Trigonal FeCuSbAsS6 from first principles

FeCuSbAsS6 was built from FeCuBi2O6 (R3; itself a constructed crystal) by replacing Bi by As, then replacing 50% of the As by Sb in an ordered pattern, then replacing O by S.

How was it computed?
PBEsol: plane-wave DFT (VASP), gave the structure
HSE06: hybrid DFT (VASP), at the PBEsol geometry
r2SCAN: meta-GGA DFT (VASP), at the PBEsol geometry

Computing times, on virtual CPUs of a shared Intel Xeon server
Method | k-points | One run
PBEsol (VASP) | 6×6×6 | not given
r2SCAN (VASP) | 6×6×6 | not given
r2SCAN-L (VASP) | 6×6×6 | not given
HSE06 (VASP) | 6×6×6 | not given
PBEsol+DMFT (w2dynamics) | 8×8×8 | 12 min on 8 CPUs
One run is the wall time to compute the 10-atom cell from scratch, at fixed geometry with those k-points, plus any analysis of its bands, orbitals and charges, which differs between methods. HSE06 (VASP) takes its exact exchange from every second k-point along each axis. DMFT's k-points and times are for primitive cells, which can have fewer atoms, and one run covers its bands and all the iterations of its loop.

The formation energy's elemental references include the S8 molecule. HSE06 tends to make a metal's bands too wide and its moments too large, so a GGA is often nearer to measurement. The density of states is a broadened average over interpolated bands, and can be 20% or more from the value at the Fermi level itself. The spins were started parallel, and another order may lie lower.

What does the calculation predict?
Method | Formation energy (eV/atom) | Spin moment per atom (μB) | Volume per atom (Å³) | Density of states at E_F (states/eV per atom)
PBEsol | −0.220 | 0.05 | 18.46 | 0.51
HSE06 | n/a | 0.10 | n/a | 0.18
r2SCAN | n/a | 0.10 | n/a | 0.39

It has no band gap in PBEsol, and the states at the Fermi level are mainly Fe d and S p. It has none in HSE06 either. Dynamical mean-field theory (PBEsol+DMFT in w2dynamics; U = 7.2 eV and J = 0.82 eV on Fe d; a static U of 2 eV on As p and 3 eV on S p and 2 eV on Sb p) describes the paramagnet at 600 K. Such results depend on U and J, and some true Mott insulators stay metals. The paramagnet is a Fermi liquid. It has a mass enhancement of 1.2 and no large unscreened d moment.

Where are the atoms?
Trigonal, R3 (No. 146, hexagonal axes), with a = 6.099 Å, c = 17.186 Å
S 9b (0.0033, 0.2948, 0.1201), 9b (0.2602, 0.3202, 0.2749)
Fe 3a (0, 0, 0.1992)
Cu 3a (0, 0, 0.7856)
Sb 3a (0, 0, 0.9958)
As 3a (0, 0, 0.5244)